Relaxed surfaces of MnCrSeO6 (P21)

Miller indices refer to the conventional cell with roughly a = 4.8 Å, b = 5.2 Å, c = 8.9 Å, beta = 90.5°. A slab's termination, or an adsorbate's site, needn't be the most stable one. Unless it was free, the lattice is the bulk crystal's, which may come from another functional.

A (001) slab (4 Cr, 4 Mn, 24 O and 4 Se atoms), relaxed in r2SCAN+rVV10+U:
36
Lattice="4.8928 0 0 0 5.3148 0 0 0 30.5884" pbc="T T F"
O 4.519 1.695 7.139
O 2.966 3.762 7.156
Cr 3.731 2.709 8.052
Se 1.127 5.107 8.869
O 2.653 1.87 9.009
O 0.087 3.632 9.055
O 2.266 4.447 9.947
O 0.271 0.769 9.971
Mn 1.383 2.548 10.586
Mn 3.706 5.203 11.265
O 2.825 1.785 11.901
O 4.815 3.424 11.889
O 0.109 0.972 12.794
O 2.405 4.523 12.809
Se 3.958 2.445 12.989
Cr 1.355 0.047 13.784
O 2.155 1.079 14.676
O 0.58 4.345 14.717
O 4.607 1.688 15.871
O 3.032 3.737 15.913
Cr 3.831 2.704 16.804
Se 1.229 5.101 17.599
O 2.782 1.865 17.78
O 0.185 3.629 17.794
O 0.372 0.766 18.699
O 2.362 4.441 18.687
Mn 1.481 2.544 19.323
Mn 3.804 5.205 20.002
O 2.921 1.788 20.642
O 0.023 3.425 20.618
O 0.207 0.974 21.534
O 2.534 4.526 21.58
Se 4.059 2.449 21.719
Cr 1.456 0.05 22.536
O 2.221 1.102 23.433
O 0.668 4.35 23.449
